Relaxed structures: Fm-3m BaSe(100) on Cmce KO(010)

2 cells of BaSe(100) on 1 of KO(010), with [010] along [001]; the film is strained by +0.8% and −2.8% in the plane and +0.6% along its normal. The learned potential PET-MAD placed the film on the substrate, for up to three pairs of terminations. DFT then relaxed up to 6 Å on each side of the interface, with the rest of the substrate held and the rest of the film rigid, and the same atoms of each slab alone.

The interface (12 Ba, 24 K, 24 O and 12 Se atoms), relaxed in r2SCAN+rVV10:
72
Lattice="6.4235 0 0 0 6.6636 0 0 0 51.2" pbc="T T F"
K 4.815 1.672 6.624
K 4.81 5.008 6.625
O 0.306 0.004 6.985
O 2.901 3.335 6.981
O 5.886 0.002 8.246
O 3.747 3.333 8.244
K 1.603 1.67 8.583
K 1.606 5.006 8.582
K 4.811 1.672 9.998
K 4.819 5.002 9.997
O 2.767 0 10.407
O 0.442 3.333 10.405
O 3.655 0 11.629
O 5.98 3.332 11.629
K 1.606 1.666 12.116
K 1.606 4.998 12.116
K 4.818 1.666 13.37
K 4.818 4.998 13.37
O 0.443 0 13.857
O 2.768 3.332 13.857
O 5.98 0 15.084
O 3.655 3.332 15.084
K 1.606 1.666 15.571
K 1.606 4.998 15.571
K 4.818 1.666 16.826
K 4.818 4.998 16.826
O 2.768 0 17.313
O 0.443 3.332 17.313
O 3.655 0 18.54
O 5.98 3.332 18.54
K 1.606 1.666 19.027
K 1.606 4.998 19.027
K 4.818 1.666 20.281
K 4.818 4.998 20.281
O 0.443 0 20.768
O 2.768 3.332 20.768
O 3.649 3.332 21.991
O 5.989 6.663 21.992
K 1.607 1.667 22.389
K 1.614 5.002 22.388
K 4.825 1.672 23.845
K 4.824 5.003 23.845
O 2.798 0.006 24.095
O 0.429 3.337 24.095
O 3.523 0.005 25.405
O 6.129 3.337 25.406
K 1.619 1.676 25.607
K 1.614 5.004 25.605
Se 0.188 0.006 28.048
Ba 3.45 0.005 28.045
Se 3.05 3.338 28.048
Ba 6.212 3.337 28.048
Ba 0.066 0.005 31.358
Se 3.279 0.005 31.352
Ba 3.179 3.337 31.358
Se 6.39 3.337 31.353
Se 0.018 0.004 34.669
Ba 3.23 0.004 34.669
Ba 0.018 3.336 34.669
Se 3.23 3.336 34.669
Ba 0.018 0.004 37.993
Se 3.23 0.004 37.993
Se 0.018 3.336 37.993
Ba 3.23 3.336 37.993
Se 0.021 0.007 41.318
Ba 3.231 0.009 41.322
Ba 0.019 3.341 41.322
Se 3.233 3.338 41.318
Ba 0.02 0.007 44.567
Se 3.234 0.007 44.587
Se 0.022 3.339 44.587
Ba 3.232 3.338 44.567

The strained slab of Fm-3m BaSe(100) alone (12 Ba and 12 Se atoms), relaxed in r2SCAN+rVV10:
24
Lattice="6.4235 0 0 0 6.6636 0 0 0 30.24" pbc="T T F"
Se 0.028 0.007 6.862
Ba 3.236 0.004 6.882
Ba 0.026 3.336 6.883
Se 3.237 3.338 6.862
Ba 0.024 0.006 10.129
Se 3.236 0.004 10.135
Se 0.024 3.337 10.134
Ba 3.235 3.337 10.129
Se 0.022 0.003 13.46
Ba 3.234 0.003 13.46
Ba 0.022 3.335 13.46
Se 3.234 3.335 13.46
Ba 0.022 0.003 16.785
Se 3.234 0.003 16.785
Se 0.022 3.335 16.785
Ba 3.234 3.335 16.785
Se 0.026 0.005 20.109
Ba 3.236 0.008 20.113
Ba 0.024 3.339 20.113
Se 3.237 3.337 20.109
Ba 0.025 0.005 23.358
Se 3.238 0.006 23.378
Se 0.026 3.337 23.378
Ba 3.236 3.337 23.358
